Relaxed structures from a DFT study of the Co vacancy at the basal ⟨a⟩ edge dislocation in Co (P63/mmc)

They can include metastable forms and reference structures, such as a clean host or a free molecule. Learned potentials proposed many of the starting structures, and made any amorphous part.

The defect in the dipole's cell (Co743, net moment 1233.9 μB), relaxed in RPBE with the first 502 atoms held:
743
Lattice="39.1538 0 0 0.0682 24.4975 2.1788 0 0 8.7151" pbc="T T T"
Co 9.427 5.296 0.511
Co 12.111 5.293 0.528
Co 4.012 5.225 0.642
Co 6.728 5.303 0.561
Co 14.832 5.261 0.603
Co 19.924 0.987 0.742
Co 1.569 1.085 0.725
Co 17.309 1.12 0.718
Co 4.181 1.202 0.7
Co 14.694 1.227 0.691
Co 6.795 1.272 0.68
Co 9.428 1.291 0.673
Co 12.07 1.279 0.676
Co 25.227 4.828 0.71
Co 27.77 4.785 0.712
Co 30.311 4.782 0.713
Co 32.853 4.818 0.712
Co 22.678 4.904 0.705
Co 35.397 4.888 0.71
Co 20.113 5.01 0.694
Co 37.952 4.985 0.704
Co 1.378 5.101 0.686
Co 17.511 5.135 0.667
Co 25.126 0.775 0.777
Co 22.529 0.862 0.76
Co 5.88 9.446 0.857
Co 10.704 9.447 0.927
Co 8.297 9.457 0.914
Co 13.114 9.45 0.887
Co 8.098 3.301 1.234
Co 10.758 3.294 1.22
Co 2.815 3.167 1.345
Co 16.056 3.208 1.316
Co 5.452 3.277 1.287
Co 13.414 3.287 1.257
Co 29.032 2.748 1.447
Co 23.881 2.838 1.432
Co 26.457 2.773 1.443
Co 31.605 2.765 1.446
Co 34.178 2.823 1.438
Co 21.295 2.939 1.408
Co 36.756 2.914 1.421
Co 0.197 3.033 1.391
Co 18.688 3.068 1.37
Co 26.546 6.84 1.409
Co 29.05 6.818 1.407
Co 31.555 6.834 1.409
Co 24.046 6.899 1.417
Co 34.058 6.886 1.416
Co 21.556 6.989 1.432
Co 36.555 6.968 1.428
Co 39.034 7.077 1.449
Co 24.162 10.996 1.392
Co 21.711 11.099 1.433
Co 21.816 15.221 1.413
Co 19.091 7.109 1.463
Co 2.326 7.209 1.496
Co 16.668 7.256 1.538
Co 19.27 11.233 1.478
Co 2.159 11.333 1.507
Co 16.831 11.371 1.524
Co 19.377 15.364 1.459
Co 4.541 15.55 1.504
Co 16.923 15.485 1.489
Co 7.018 15.61 1.521
Co 9.498 15.634 1.53
Co 11.977 15.621 1.527
Co 14.454 15.571 1.511
Co 4.726 7.351 1.606
Co 4.603 11.448 1.552
Co 7.053 11.51 1.598
Co 9.497 11.519 1.625
Co 11.937 11.513 1.614
Co 14.385 11.471 1.573
Co 7.105 7.394 1.748
Co 14.284 7.38 1.679
Co 9.499 7.357 1.81
Co 11.901 7.366 1.789
Co 8.084 5.301 2.708
Co 10.768 5.293 2.689
Co 13.466 5.29 2.739
Co 2.685 5.163 2.847
Co 16.184 5.202 2.819
Co 5.364 5.279 2.782
Co 24.104 8.946 2.848
Co 26.58 8.887 2.831
Co 21.736 13.16 2.842
Co 21.909 17.282 2.842
Co 23.828 0.813 2.948
Co 21.228 0.921 2.93
Co 0.264 1.021 2.915
Co 2.875 1.147 2.892
Co 18.617 1.054 2.909
Co 5.487 1.244 2.867
Co 16.001 1.18 2.883
Co 8.109 1.286 2.854
Co 10.75 1.288 2.852
Co 13.384 1.26 2.861
Co 26.499 4.802 2.89
Co 29.041 4.779 2.891
Co 31.582 4.795 2.891
Co 34.124 4.849 2.89
Co 23.953 4.862 2.887
Co 36.673 4.933 2.886
Co 0.084 5.042 2.875
Co 21.398 4.954 2.88
Co 18.818 5.07 2.862
Co 21.639 9.041 2.872
Co 38.945 9.135 2.894
Co 19.189 9.169 2.905
Co 2.234 9.27 2.934
Co 19.297 13.301 2.887
Co 16.854 13.429 2.932
Co 19.474 17.422 2.902
Co 17 17.535 2.927
Co 4.494 17.596 2.936
Co 14.507 17.618 2.94
Co 6.996 17.656 2.944
Co 9.501 17.681 2.947
Co 12.005 17.668 2.946
Co 17.234 21.588 2.938
Co 4.356 21.657 2.92
Co 6.929 21.723 2.91
Co 12.077 21.736 2.91
Co 14.652 21.68 2.919
Co 9.502 21.751 2.907
Co 26.424 0.747 2.964
Co 16.754 9.315 2.956
Co 4.665 9.403 2.997
Co 14.325 9.43 3.032
Co 4.591 13.5 2.958
Co 14.402 13.522 2.971
Co 7.047 13.562 2.987
Co 9.499 13.581 2.998
Co 11.949 13.57 2.994
Co 22.46 21.324 3.022
Co 19.834 21.465 2.972
Co 9.501 9.449 3.107
Co 7.091 9.462 3.068
Co 11.908 9.45 3.091
Co 6.774 3.299 3.437
Co 9.428 3.297 3.399
Co 12.088 3.293 3.412
Co 1.503 3.099 3.549
Co 17.375 3.14 3.523
Co 4.133 3.23 3.496
Co 14.736 3.26 3.465
Co 25.169 2.801 3.617
Co 27.744 2.755 3.625
Co 30.319 2.752 3.626
Co 32.892 2.789 3.622
Co 22.59 2.884 3.6
Co 35.466 2.864 3.609
Co 19.995 3.001 3.57
Co 38.051 2.971 3.586
Co 27.798 6.824 3.586
Co 30.302 6.821 3.586
Co 22.799 6.94 3.602
Co 25.295 6.865 3.591
Co 32.807 6.855 3.591
Co 35.308 6.923 3.6
Co 20.319 7.046 3.622
Co 37.798 7.02 3.615
Co 1.109 7.141 3.646
Co 22.936 11.042 3.591
Co 20.49 11.164 3.634
Co 20.598 15.294 3.617
Co 15.861 19.616 3.647
Co 5.689 19.667 3.643
Co 8.231 19.712 3.642
Co 10.772 19.718 3.642
Co 13.314 19.685 3.644
Co 21.213 23.411 3.63
Co 18.601 23.545 3.607
Co 3.012 23.633 3.595
Co 5.606 23.722 3.579
Co 13.402 23.739 3.573
Co 15.998 23.662 3.589
Co 8.2 23.768 3.565
Co 10.802 23.773 3.561
Co 17.873 7.18 3.671
Co 3.531 7.281 3.721
Co 18.051 11.304 3.68
Co 3.38 11.396 3.708
Co 15.61 11.429 3.727
Co 18.152 15.428 3.654
Co 15.69 15.533 3.68
Co 5.779 15.585 3.692
Co 8.258 15.627 3.706
Co 10.738 15.632 3.709
Co 13.216 15.601 3.699
Co 21.01 19.397 3.677
Co 18.421 19.517 3.656
Co 23.829 23.294 3.657
Co 15.473 7.331 3.782
Co 5.828 11.487 3.755
Co 8.277 11.519 3.794
Co 10.717 11.517 3.803
Co 13.16 11.499 3.775
Co 5.916 7.396 3.861
Co 13.095 7.382 3.925
Co 8.299 7.373 3.97
Co 10.701 7.354 3.988
Co 6.728 5.302 4.919
Co 9.427 5.296 4.868
Co 12.111 5.294 4.886
Co 14.694 1.227 5.049
Co 6.795 1.272 5.037
Co 9.428 1.291 5.031
Co 12.07 1.279 5.034
Co 1.378 5.101 5.043
Co 17.511 5.135 5.024
Co 4.011 5.226 4.999
Co 14.831 5.261 4.96
Co 25.342 8.911 5.017
Co 22.87 8.989 5.038
Co 22.956 13.097 4.997
Co 20.517 13.23 5.044
Co 25.126 0.775 5.135
Co 22.529 0.862 5.118
Co 19.924 0.987 5.099
Co 1.569 1.085 5.083
Co 17.309 1.12 5.075
Co 4.181 1.202 5.058
Co 25.227 4.828 5.067
Co 27.77 4.785 5.07
Co 30.311 4.782 5.07
Co 32.853 4.818 5.07
Co 22.678 4.904 5.063
Co 35.397 4.888 5.068
Co 20.113 5.01 5.052
Co 37.952 4.985 5.061
Co 20.412 9.102 5.065
Co 1.014 9.201 5.09
Co 17.97 9.241 5.106
Co 3.45 9.34 5.14
Co 18.077 13.368 5.088
Co 3.363 13.453 5.117
Co 15.628 13.481 5.131
Co 20.697 17.355 5.057
Co 18.241 17.482 5.096
Co 5.744 17.63 5.119
Co 13.257 17.647 5.123
Co 15.755 17.58 5.113
Co 8.248 17.673 5.125
Co 10.753 17.679 5.126
Co 18.531 21.53 5.132
Co 3.067 21.612 5.108
Co 15.941 21.639 5.106
Co 5.642 21.695 5.093
Co 8.215 21.742 5.087
Co 10.789 21.749 5.087
Co 13.364 21.713 5.092
Co 5.88 9.446 5.214
Co 15.539 9.382 5.171
Co 13.114 9.45 5.245
Co 5.819 13.536 5.153
Co 8.274 13.576 5.174
Co 10.724 13.579 5.176
Co 13.175 13.552 5.164
Co 21.144 21.395 5.174
Co 10.704 9.447 5.285
Co 8.297 9.457 5.272
Co 5.452 3.278 5.645
Co 8.099 3.301 5.591
Co 10.759 3.294 5.577
Co 13.414 3.287 5.615
Co 0.197 3.033 5.748
Co 18.688 3.068 5.727
Co 2.815 3.167 5.703
Co 16.056 3.208 5.674
Co 24.162 10.996 5.749
Co 6.902 23.75 5.75
Co 9.5 23.775 5.739
Co 12.103 23.761 5.744
Co 29.031 2.748 5.805
Co 23.881 2.838 5.789
Co 26.457 2.773 5.801
Co 31.605 2.765 5.803
Co 34.178 2.823 5.795
Co 21.295 2.939 5.766
Co 36.756 2.914 5.778
Co 26.546 6.84 5.767
Co 29.05 6.818 5.765
Co 31.555 6.834 5.767
Co 24.046 6.899 5.774
Co 34.058 6.886 5.774
Co 21.556 6.989 5.789
Co 36.555 6.968 5.786
Co 19.091 7.109 5.82
Co 39.034 7.077 5.806
Co 21.711 11.099 5.791
Co 19.27 11.233 5.835
Co 21.816 15.221 5.771
Co 19.377 15.364 5.816
Co 16.923 15.485 5.847
Co 19.71 19.459 5.843
Co 4.416 19.633 5.823
Co 17.138 19.57 5.829
Co 6.96 19.694 5.821
Co 9.501 19.72 5.82
Co 12.043 19.706 5.822
Co 14.587 19.655 5.824
Co 22.522 23.348 5.822
Co 19.906 23.478 5.797
Co 1.712 23.575 5.783
Co 17.298 23.608 5.777
Co 4.309 23.683 5.766
Co 14.7 23.706 5.76
Co 2.326 7.209 5.854
Co 16.668 7.256 5.895
Co 2.159 11.333 5.865
Co 4.603 11.448 5.91
Co 16.831 11.371 5.882
Co 14.385 11.471 5.93
Co 4.541 15.55 5.861
Co 7.018 15.61 5.879
Co 9.498 15.634 5.888
Co 11.977 15.621 5.884
Co 14.454 15.571 5.869
Co 22.325 19.331 5.877
Co 4.726 7.352 5.964
Co 14.284 7.38 6.036
Co 7.053 11.51 5.956
Co 9.497 11.519 5.982
Co 11.937 11.513 5.972
Co 7.105 7.393 6.106
Co 11.901 7.366 6.147
Co 9.498 7.357 6.167
Co 10.768 5.293 7.047
Co 5.364 5.28 7.14
Co 8.084 5.301 7.065
Co 13.467 5.29 7.097
Co 2.875 1.147 7.249
Co 5.487 1.244 7.225
Co 16.001 1.18 7.24
Co 8.109 1.286 7.211
Co 10.75 1.288 7.21
Co 13.385 1.26 7.218
Co 26.499 4.802 7.247
Co 29.041 4.779 7.249
Co 31.582 4.795 7.249
Co 34.124 4.849 7.248
Co 23.953 4.862 7.244
Co 36.673 4.933 7.244
Co 0.084 5.042 7.233
Co 21.398 4.954 7.237
Co 18.818 5.07 7.22
Co 2.685 5.163 7.205
Co 16.184 5.202 7.176
Co 24.104 8.946 7.205
Co 26.58 8.887 7.188
Co 21.639 9.041 7.229
Co 21.736 13.16 7.199
Co 19.297 13.3 7.245
Co 21.909 17.282 7.2
Co 26.424 0.747 7.322
Co 23.828 0.813 7.305
Co 21.228 0.921 7.288
Co 0.264 1.021 7.273
Co 18.617 1.054 7.266
Co 38.945 9.135 7.252
Co 19.189 9.169 7.262
Co 2.234 9.27 7.291
Co 16.754 9.314 7.314
Co 16.854 13.429 7.289
Co 4.591 13.5 7.315
Co 14.402 13.522 7.328
Co 7.047 13.562 7.345
Co 19.474 17.422 7.259
Co 17.001 17.535 7.285
Co 4.494 17.596 7.293
Co 14.507 17.618 7.297
Co 6.996 17.656 7.302
Co 9.501 17.681 7.305
Co 12.005 17.668 7.304
Co 19.834 21.465 7.33
Co 17.234 21.588 7.296
Co 4.356 21.658 7.278
Co 6.929 21.723 7.268
Co 12.077 21.736 7.267
Co 14.652 21.68 7.276
Co 9.502 21.751 7.265
Co 4.665 9.403 7.354
Co 14.325 9.43 7.389
Co 7.091 9.461 7.426
Co 11.908 9.45 7.449
Co 9.499 13.581 7.356
Co 11.949 13.57 7.351
Co 22.461 21.324 7.38
Co 9.501 9.449 7.464
Co 6.773 3.299 7.794
Co 9.428 3.296 7.756
Co 12.088 3.293 7.769
Co 14.736 3.26 7.823
Co 19.995 3.001 7.927
Co 38.051 2.971 7.944
Co 1.503 3.099 7.906
Co 17.375 3.14 7.881
Co 4.133 3.23 7.853
Co 27.798 6.824 7.944
Co 30.302 6.821 7.944
Co 25.295 6.865 7.948
Co 32.807 6.855 7.948
Co 22.936 11.042 7.948
Co 5.605 23.722 7.937
Co 13.402 23.739 7.93
Co 15.998 23.662 7.947
Co 8.2 23.768 7.922
Co 10.802 23.773 7.919
Co 25.169 2.801 7.975
Co 27.744 2.755 7.982
Co 30.319 2.752 7.983
Co 32.892 2.789 7.979
Co 22.59 2.884 7.958
Co 35.466 2.864 7.967
Co 22.799 6.94 7.959
Co 35.308 6.923 7.958
Co 20.319 7.046 7.98
Co 37.798 7.02 7.973
Co 1.109 7.141 8.003
Co 17.873 7.18 8.028
Co 20.49 11.164 7.992
Co 18.051 11.304 8.037
Co 20.598 15.294 7.975
Co 18.152 15.428 8.011
Co 15.69 15.532 8.037
Co 5.779 15.585 8.049
Co 21.01 19.397 8.035
Co 18.421 19.517 8.013
Co 15.861 19.616 8.005
Co 5.689 19.667 8
Co 8.231 19.712 7.999
Co 10.772 19.718 8
Co 13.314 19.685 8.001
Co 23.829 23.294 8.014
Co 21.214 23.411 7.987
Co 18.601 23.545 7.965
Co 3.012 23.633 7.953
Co 3.531 7.281 8.078
Co 15.473 7.33 8.139
Co 3.38 11.396 8.066
Co 15.61 11.429 8.085
Co 5.828 11.487 8.112
Co 13.16 11.5 8.132
Co 8.258 15.627 8.063
Co 10.738 15.632 8.067
Co 13.216 15.601 8.056
Co 5.916 7.397 8.218
Co 8.276 11.519 8.152
Co 10.717 11.517 8.16
Co 8.298 7.372 8.327
Co 10.701 7.354 8.346
Co 13.095 7.382 8.282
Co 25.342 8.911 9.374
Co 22.87 8.989 9.395
Co 20.412 9.102 9.423
Co 1.014 9.201 9.448
Co 22.956 13.097 9.354
Co 20.517 13.23 9.401
Co 18.077 13.368 9.446
Co 20.697 17.355 9.415
Co 5.642 21.695 9.45
Co 8.215 21.742 9.444
Co 10.789 21.749 9.444
Co 13.364 21.713 9.449
Co 17.97 9.241 9.464
Co 3.45 9.34 9.498
Co 15.539 9.382 9.529
Co 3.363 13.453 9.475
Co 5.819 13.536 9.511
Co 15.628 13.481 9.489
Co 8.274 13.576 9.531
Co 10.724 13.579 9.534
Co 13.175 13.551 9.521
Co 18.241 17.482 9.453
Co 5.744 17.63 9.477
Co 13.257 17.647 9.48
Co 15.755 17.58 9.471
Co 8.248 17.673 9.482
Co 10.753 17.679 9.484
Co 21.144 21.395 9.532
Co 18.531 21.53 9.49
Co 3.066 21.612 9.465
Co 15.941 21.639 9.463
Co 1.712 23.575 10.14
Co 17.298 23.608 10.134
Co 4.309 23.683 10.124
Co 6.902 23.75 10.108
Co 14.7 23.706 10.117
Co 9.5 23.776 10.097
Co 12.103 23.761 10.102
Co 22.325 19.33 10.234
Co 19.71 19.459 10.2
Co 4.416 19.632 10.18
Co 17.138 19.57 10.187
Co 6.96 19.694 10.178
Co 9.501 19.72 10.178
Co 12.043 19.706 10.179
Co 14.587 19.655 10.181
Co 22.522 23.348 10.18
Co 19.906 23.478 10.154
Co 38.116 0.958 0.745
Co 27.727 0.727 0.789
Co 30.33 0.72 0.787
Co 32.924 0.758 0.774
Co 35.514 0.838 0.761
Co 26.615 10.937 1.366
Co 29.065 10.914 1.36
Co 31.516 10.922 1.372
Co 33.972 10.979 1.402
Co 36.423 11.084 1.436
Co 33.862 15.085 1.376
Co 36.301 15.212 1.435
Co 38.87 11.205 1.47
Co 38.751 15.341 1.463
Co 2.064 15.456 1.484
Co 29.115 17.144 2.516
Co 31.537 17.078 2.512
Co 26.706 17.123 2.57
Co 26.629 12.991 2.749
Co 29.07 12.976 2.734
Co 24.313 17.142 2.713
Co 29.059 8.864 2.826
Co 31.54 8.878 2.835
Co 24.179 13.049 2.793
Co 31.512 12.971 2.763
Co 33.962 13.039 2.807
Co 33.858 17.133 2.755
Co 34.219 0.794 2.944
Co 36.815 0.897 2.932
Co 34.019 8.931 2.852
Co 36.487 9.023 2.871
Co 36.401 13.147 2.857
Co 38.841 13.274 2.89
Co 2.135 13.398 2.922
Co 36.223 17.264 2.882
Co 38.658 17.395 2.909
Co 1.99 17.506 2.927
Co 1.777 21.558 2.938
Co 29.028 0.718 2.97
Co 31.627 0.734 2.959
Co 33.078 21.172 3.045
Co 35.715 21.3 3.01
Co 38.335 21.437 2.965
Co 25.104 21.221 3.078
Co 27.758 21.201 3.117
Co 30.427 21.185 3.11
Co 27.875 15.049 3.429
Co 30.279 15.036 3.443
Co 27.84 10.922 3.539
Co 30.29 10.915 3.544
Co 32.685 15.022 3.513
Co 25.462 15.058 3.479
Co 32.745 10.946 3.567
Co 25.388 10.962 3.555
Co 35.199 11.03 3.6
Co 37.65 11.14 3.632
Co 35.108 15.135 3.607
Co 23.033 15.152 3.557
Co 37.541 15.273 3.633
Co 3.143 19.588 3.645
Co 36.955 23.385 3.628
Co 0.411 23.512 3.611
Co 0.939 11.269 3.667
Co 0.836 15.399 3.654
Co 3.302 15.507 3.673
Co 34.511 19.247 3.722
Co 23.666 19.266 3.727
Co 37.157 19.373 3.67
Co 0.585 19.486 3.652
Co 26.453 23.226 3.671
Co 29.097 23.201 3.674
Co 31.735 23.206 3.669
Co 34.339 23.263 3.652
Co 26.394 19.201 3.798
Co 29.084 19.203 3.821
Co 31.79 19.168 3.771
Co 27.888 17.139 4.718
Co 30.288 17.138 4.673
Co 25.5 17.112 4.818
Co 32.655 17.086 4.826
Co 25.404 13.013 4.948
Co 27.849 12.981 4.914
Co 30.29 12.977 4.922
Co 27.82 8.87 5.005
Co 30.301 8.868 5.008
Co 32.78 8.905 5.023
Co 35.253 8.975 5.04
Co 32.736 12.998 4.964
Co 35.176 13.09 5.019
Co 23.114 17.207 4.966
Co 27.728 0.726 5.148
Co 30.33 0.722 5.144
Co 32.924 0.76 5.132
Co 35.515 0.841 5.118
Co 38.116 0.959 5.103
Co 37.717 9.077 5.061
Co 37.618 13.207 5.053
Co 0.909 13.337 5.086
Co 35.005 17.201 5.05
Co 37.429 17.333 5.082
Co 0.742 17.452 5.102
Co 3.238 17.553 5.112
Co 0.481 21.501 5.129
Co 34.396 21.245 5.213
Co 23.782 21.262 5.229
Co 37.031 21.378 5.163
Co 26.431 21.203 5.282
Co 29.092 21.2 5.302
Co 31.759 21.184 5.259
Co 26.668 15.046 5.629
Co 29.072 15.047 5.601
Co 26.614 10.937 5.723
Co 29.063 10.914 5.716
Co 31.515 10.937 5.734
Co 31.473 15.031 5.651
Co 24.246 15.092 5.697
Co 33.973 10.99 5.765
Co 36.426 11.081 5.795
Co 38.872 11.204 5.829
Co 33.884 15.089 5.755
Co 36.32 15.208 5.798
Co 38.761 15.338 5.824
Co 2.067 15.455 5.843
Co 38.453 19.432 5.839
Co 1.866 19.54 5.827
Co 33.039 23.235 5.845
Co 25.141 23.252 5.845
Co 35.65 23.328 5.819
Co 38.263 23.45 5.8
Co 25.03 19.218 5.945
Co 33.154 19.195 5.932
Co 35.854 19.321 5.865
Co 27.772 23.21 5.853
Co 30.419 23.198 5.853
Co 27.749 19.202 6.002
Co 30.433 19.205 5.97
Co 26.69 17.119 6.941
Co 29.078 17.139 6.877
Co 31.449 17.136 6.897
Co 26.628 12.987 7.107
Co 29.07 12.972 7.089
Co 31.52 13.008 7.123
Co 24.307 17.14 7.074
Co 29.059 8.864 7.184
Co 31.539 8.878 7.192
Co 34.019 8.932 7.209
Co 36.487 9.024 7.229
Co 24.179 13.047 7.151
Co 33.946 13.061 7.178
Co 36.395 13.142 7.215
Co 38.838 13.273 7.25
Co 33.764 17.15 7.18
Co 36.195 17.27 7.238
Co 29.029 0.718 7.326
Co 31.628 0.735 7.318
Co 34.218 0.794 7.304
Co 36.812 0.895 7.292
Co 2.133 13.398 7.281
Co 38.648 17.395 7.276
Co 1.987 17.505 7.287
Co 38.335 21.44 7.325
Co 1.776 21.558 7.296
Co 25.107 21.22 7.437
Co 33.074 21.2 7.419
Co 35.719 21.321 7.366
Co 27.768 21.195 7.48
Co 30.441 21.174 7.47
Co 27.864 15.044 7.787
Co 30.257 15.037 7.794
Co 25.456 15.057 7.839
Co 27.84 10.921 7.897
Co 30.291 10.918 7.897
Co 32.742 10.947 7.919
Co 25.388 10.961 7.913
Co 32.654 15.132 7.93
Co 35.091 15.146 7.948
Co 23.03 15.151 7.916
Co 35.196 11.032 7.955
Co 37.649 11.141 7.991
Co 0.938 11.269 8.025
Co 37.53 15.276 7.989
Co 0.831 15.4 8.012
Co 3.3 15.507 8.031
Co 37.157 19.375 8.029
Co 0.584 19.486 8.01
Co 3.142 19.588 8.003
Co 26.455 23.223 8.028
Co 29.101 23.197 8.03
Co 31.731 23.21 8.03
Co 34.343 23.27 8.014
Co 36.959 23.388 7.99
Co 0.413 23.513 7.97
Co 23.666 19.267 8.083
Co 34.54 19.267 8.059
Co 31.843 19.142 8.157
Co 26.406 19.205 8.157
Co 29.122 19.187 8.186
Co 27.965 17.13 9.073
Co 30.448 17.111 9.068
Co 25.526 17.116 9.173
Co 25.405 13.012 9.306
Co 27.852 12.981 9.273
Co 30.29 12.969 9.277
Co 32.738 12.976 9.32
Co 23.125 17.207 9.323
Co 34.892 17.186 9.347
Co 27.819 8.87 9.363
Co 30.299 8.866 9.364
Co 32.78 8.9 9.378
Co 35.256 8.973 9.396
Co 37.718 9.078 9.419
Co 35.175 13.094 9.372
Co 37.616 13.213 9.412
Co 0.907 13.338 9.443
Co 37.38 17.332 9.435
Co 0.731 17.452 9.457
Co 3.234 17.553 9.469
Co 37.019 21.364 9.526
Co 0.478 21.498 9.488
Co 26.43 21.204 9.64
Co 31.751 21.176 9.623
Co 34.381 21.224 9.579
Co 23.781 21.262 9.586
Co 29.096 21.191 9.659
Co 26.674 15.047 9.984
Co 29.08 15.045 9.962
Co 31.478 14.993 10.011
Co 24.25 15.094 10.054
Co 33.116 19.099 10.237
Co 35.822 19.286 10.225
Co 38.443 19.426 10.195
Co 1.863 19.539 10.184
Co 27.775 23.209 10.208
Co 30.418 23.197 10.209
Co 33.035 23.23 10.199
Co 25.141 23.252 10.201
Co 35.644 23.316 10.176
Co 38.26 23.446 10.157
Co 25.028 19.219 10.297
Co 27.749 19.199 10.349
Co 30.439 19.177 10.349
